Relaxed structures from a DFT study of one K atom on free-standing monolayer 1T-ZrS2 with two S vacancies, one in each face and as close as they can be

They can include metastable forms and reference structures, such as a clean host or a free molecule. Learned potentials proposed many of the starting structures, and made any amorphous part.

A slab (KS30Zr16, net moment 1 μB), relaxed in r2SCAN+rVV10:
47
Lattice="14.7135 0 0 -7.3568 12.7423 0 0 0 17" pbc="T T F"
S 4.761 2.751 6.035
S 0.845 2.57 6.171
S 11.864 2.684 6.184
S -0.981 5.828 6.207
S 2.77 5.829 6.165
S 8.255 8.936 6.185
S -2.802 8.983 6.208
S 0.887 9.009 6.219
S -4.712 12.192 6.172
S -0.926 12.23 6.165
S 8.309 2.684 6.288
S 10.059 5.809 6.252
S 6.477 5.857 6.288
S 4.571 9.08 6.333
S 2.79 12.163 6.333
Zr 2.977 1.721 7.238
Zr -1.077 1.887 7.599
Zr 0.911 4.818 7.589
Zr -0.951 7.948 7.639
Zr 2.699 7.876 7.648
Zr -6.263 10.868 7.601
Zr -2.73 11.126 7.591
Zr 0.812 11.144 7.648
Zr 6.509 1.616 7.691
Zr 10.081 1.593 7.741
Zr 4.652 4.833 7.69
Zr 11.881 4.856 7.723
Zr 6.418 7.937 7.741
Zr 10.144 7.864 7.724
Zr 8.278 4.782 7.805
Zr 4.311 10.985 7.949
S 12.132 0.5 9.025
S 4.462 0.575 8.98
S 2.727 3.58 8.979
S 6.496 10.258 9.026
S 0.887 6.854 9.102
S -0.979 10.087 9.102
S 8.248 0.511 9.179
S -0.86 3.707 9.161
S 6.401 3.698 9.191
S 10.128 3.7 9.214
S -2.732 6.919 9.207
S 4.564 6.89 9.179
S 8.267 6.923 9.215
S -4.578 10.146 9.163
S 2.597 9.996 9.28
K 2.095 1.212 10.965

A slab (KS30Zr16, net moment 1 μB), relaxed in r2SCAN+rVV10:
47
Lattice="14.7135 0 0 -7.3568 12.7423 0 0 0 17" pbc="T T F"
S 4.665 2.695 5.865
S 11.846 2.635 6.014
S -1.009 5.8 6.031
S 2.69 5.799 5.978
S 10.037 5.796 6.028
S 8.204 8.944 6.016
S -2.84 8.97 6.031
S 0.835 8.977 6.026
S -0.99 12.174 5.978
S 0.808 2.499 6.107
S 8.271 2.646 6.066
S 6.426 5.842 6.067
S -4.787 12.193 6.105
S 4.518 9.058 6.155
S 2.745 12.128 6.153
Zr 2.953 1.705 7.193
Zr 0.847 4.781 7.441
Zr -2.793 11.087 7.442
Zr 6.483 1.558 7.453
Zr 13.563 1.85 7.502
Zr 4.589 4.837 7.453
Zr 11.842 4.832 7.531
Zr 10.105 7.841 7.532
Zr -0.993 7.922 7.464
Zr 2.642 7.854 7.47
Zr 8.386 10.824 7.502
Zr 0.765 11.105 7.469
Zr 10.032 1.556 7.55
Zr 8.253 4.766 7.556
Zr 6.363 7.912 7.552
Zr 4.267 10.961 7.775
S 4.484 0.542 8.853
S 12.028 0.471 8.894
S 2.71 3.613 8.852
S 0.838 6.837 8.937
S -1.018 10.051 8.938
S 6.421 10.185 8.892
S 8.187 0.494 8.996
S -0.947 3.718 9.01
S 6.381 3.685 8.962
S 10.06 3.681 9
S 4.521 6.844 8.996
S -2.79 6.885 9.022
S 8.217 6.872 9.001
S -4.61 10.065 9.011
S 2.55 9.968 9.101
K 4.552 2.629 11.135

A slab (KS30Zr16, net moment 1 μB), relaxed in r2SCAN+rVV10:
47
Lattice="14.7135 0 0 -7.3568 12.7423 0 0 0 17" pbc="T T F"
S 4.759 2.75 6.097
S 11.866 2.697 6.128
S 8.267 8.931 6.128
S 0.905 2.587 6.169
S -0.94 5.841 6.183
S 2.809 5.849 6.168
S 10.072 5.818 6.208
S -2.771 9.011 6.183
S 0.922 9.03 6.208
S -4.666 12.236 6.169
S -0.89 12.254 6.168
S 8.299 2.693 6.282
S 6.479 5.845 6.282
S 4.597 9.092 6.313
S 2.814 12.182 6.313
Zr 2.999 1.734 7.35
Zr -1.052 1.917 7.521
Zr -6.224 10.876 7.521
Zr 0.949 4.826 7.593
Zr 2.718 7.892 7.642
Zr -0.932 7.959 7.612
Zr -2.705 11.154 7.593
Zr 0.835 11.154 7.641
Zr 6.522 1.616 7.733
Zr 10.093 1.622 7.701
Zr 4.658 4.844 7.733
Zr -2.812 4.872 7.673
Zr -4.545 7.875 7.673
Zr 6.449 7.934 7.701
Zr 8.3 4.795 7.787
Zr 4.328 10.996 7.915
S 12.16 0.526 8.995
S 4.506 0.567 9.007
S 2.742 3.623 9.007
S 6.533 10.272 8.994
S -0.859 3.703 9.123
S 0.902 6.876 9.087
S -0.953 10.09 9.087
S -4.581 10.15 9.123
S 8.291 0.52 9.177
S 6.443 3.723 9.204
S 10.162 3.714 9.183
S -2.713 6.931 9.163
S 4.594 6.924 9.177
S 8.295 6.948 9.183
S 2.637 10.02 9.276
K 7.25 12.683 10.903

A slab (KS30Zr16, net moment 1 μB), relaxed in r2SCAN+rVV10:
47
Lattice="14.7135 0 0 -7.3568 12.7423 0 0 0 17" pbc="T T F"
S 4.753 2.764 6.086
S 8.251 8.912 6.141
S 0.851 2.578 6.218
S 11.877 2.692 6.212
S -0.963 5.835 6.23
S 2.779 5.84 6.204
S 10.062 5.807 6.247
S -2.785 8.998 6.201
S 0.9 9.026 6.237
S -4.681 12.229 6.166
S -0.904 12.252 6.173
S 8.315 2.696 6.309
S 6.462 5.852 6.313
S 4.571 9.095 6.345
S 2.798 12.183 6.352
Zr 2.976 1.738 7.308
Zr -6.25 10.866 7.521
Zr -1.075 1.906 7.642
Zr 0.924 4.823 7.64
Zr -0.948 7.958 7.648
Zr -2.715 11.141 7.583
Zr 6.518 1.628 7.714
Zr 11.882 4.879 7.734
Zr 2.703 7.892 7.67
Zr 6.428 7.948 7.735
Zr 10.143 7.876 7.698
Zr 0.821 11.157 7.666
Zr 10.085 1.609 7.769
Zr 4.646 4.84 7.75
Zr 8.282 4.796 7.818
Zr 4.317 11.003 7.961
S 4.488 0.571 9.007
S 2.728 3.589 9.027
S 6.532 10.291 8.998
S 12.133 0.51 9.055
S 0.889 6.879 9.125
S -0.978 10.099 9.109
S -4.586 10.161 9.143
S 8.254 0.519 9.203
S -0.878 3.736 9.188
S 6.419 3.707 9.221
S 10.131 3.72 9.231
S -2.735 6.944 9.206
S 4.58 6.919 9.201
S 8.278 6.95 9.212
S 2.609 10.016 9.301
K 2.099 0.019 10.914

A slab (KS30Zr16, net moment 1 μB), relaxed in r2SCAN+rVV10:
47
Lattice="14.7135 0 0 -7.3568 12.7423 0 0 0 17" pbc="T T F"
K 12.741 0.013 6.08
S 8.287 8.779 7.276
S -4.432 12.233 7.277
S 4.721 2.666 7.477
S 6.435 5.636 7.478
S -2.667 8.912 7.475
S 10.133 5.659 7.578
S -0.808 12.195 7.577
S 8.289 2.586 7.689
S -0.92 5.701 7.664
S 2.722 5.8 7.668
S 0.986 9.003 7.664
S 11.901 2.531 7.809
S 2.784 12.227 7.809
S 0.71 2.329 7.943
S 4.721 9.279 7.943
Zr -5.979 10.823 8.445
Zr 3.017 1.636 8.783
Zr 6.476 7.627 8.783
Zr -4.48 7.788 8.922
Zr -2.601 11.044 8.923
Zr -0.903 7.893 9.033
Zr 6.497 1.516 9.117
Zr 0.907 4.722 9.136
Zr 4.599 4.716 9.125
Zr 8.319 4.673 9.118
Zr 2.748 7.911 9.136
Zr 11.916 4.798 9.191
Zr 0.829 11.081 9.191
S 6.753 11.967 9.271
Zr 9.966 1.617 9.352
Zr 13.476 1.77 9.493
Zr 4.23 11.244 9.494
S -4.666 10.065 10.292
S 4.478 0.434 10.382
S 8.247 6.963 10.381
S 2.796 3.528 10.459
S 6.436 3.656 10.547
S 0.932 6.833 10.547
S -2.748 6.94 10.548
S 4.727 6.872 10.459
S -1.001 9.967 10.548
S 8.136 0.46 10.708
S 10.054 3.782 10.708
S -0.909 3.795 10.786
S 2.641 9.946 10.787
S 11.738 0.594 10.92

A slab (KS30Zr16, net moment 1 μB), relaxed in r2SCAN+rVV10:
47
Lattice="14.7135 0 0 -7.3568 12.7423 0 0 0 17" pbc="T T F"
K -0.881 3.673 5.872
S 4.709 2.633 7.935
S 2.732 5.722 8.05
S 0.886 8.912 8.05
S 8.242 8.886 8.046
S -0.933 12.127 8.013
S 8.305 2.569 8.11
S 11.912 2.55 8.061
S -0.948 5.73 8.083
S 10.092 5.711 8.061
S 6.445 5.766 8.113
S -2.791 8.915 8.051
S -4.762 12.147 8.148
S 0.837 2.437 8.178
S 4.567 8.991 8.184
S 2.804 12.075 8.176
Zr 3.018 1.637 9.288
Zr 2.687 7.795 9.508
Zr 10.157 7.769 9.545
Zr -0.956 7.885 9.503
Zr 8.431 10.757 9.548
Zr 0.813 11.043 9.488
Zr -2.751 11.052 9.475
Zr 6.514 1.501 9.554
Zr 10.055 1.483 9.598
Zr 13.603 1.791 9.633
Zr 0.927 4.714 9.577
Zr 8.275 4.687 9.596
Zr 4.639 4.751 9.574
Zr 11.877 4.765 9.617
Zr 6.406 7.841 9.587
Zr 4.314 10.897 9.808
S 4.547 0.472 10.886
S 2.765 3.535 10.918
S 6.465 10.117 10.926
S 8.245 0.41 11.039
S 12.046 0.398 10.955
S 6.432 3.615 11.012
S 10.097 3.612 11.042
S 0.873 6.807 10.983
S 4.564 6.803 11.039
S 8.272 6.814 11.017
S -4.562 9.988 11.034
S -0.972 9.996 10.957
S -0.908 3.677 11.109
S -2.739 6.841 11.053
S 2.593 9.909 11.128

A slab (S30Zr16), relaxed in r2SCAN+rVV10:
46
Lattice="14.7135 0 0 -7.3568 12.7423 0 0 0 17" pbc="T T F"
S 8.288 8.733 6.708
S -4.391 12.255 6.709
S -2.664 8.91 6.942
S 4.726 2.684 6.952
S 6.423 5.624 6.952
S 10.124 5.661 7.036
S -0.815 12.201 7.036
S -0.921 5.713 7.125
S 2.733 5.794 7.125
S 0.975 8.998 7.126
S 11.883 2.549 7.245
S 8.268 2.598 7.162
S 2.76 12.233 7.244
S 0.749 2.364 7.351
S 4.71 9.227 7.351
Zr -5.998 10.835 7.796
Zr 3.007 1.633 8.217
Zr 6.474 7.637 8.217
Zr -4.501 7.803 8.363
Zr -2.625 11.054 8.364
Zr -0.9 7.891 8.505
Zr 6.488 1.524 8.6
Zr 0.907 4.717 8.582
Zr 4.576 4.73 8.611
Zr 8.308 4.677 8.601
Zr 11.909 4.795 8.633
Zr 2.752 7.914 8.582
Zr 0.828 11.088 8.634
Zr 9.985 1.607 8.771
Zr 13.503 1.737 8.825
Zr 4.273 11.237 8.826
S 6.802 11.939 8.791
S -4.717 10.094 9.683
S 4.465 0.439 9.837
S 8.236 6.972 9.837
S 2.798 3.517 9.921
S 4.737 6.876 9.921
S 6.432 3.658 10.029
S 0.935 6.831 10.003
S -2.766 6.937 9.992
S -1.006 9.984 9.992
S 8.151 0.46 10.152
S -0.917 3.726 10.193
S 10.061 3.768 10.152
S 2.697 9.987 10.194
S 11.749 0.588 10.292
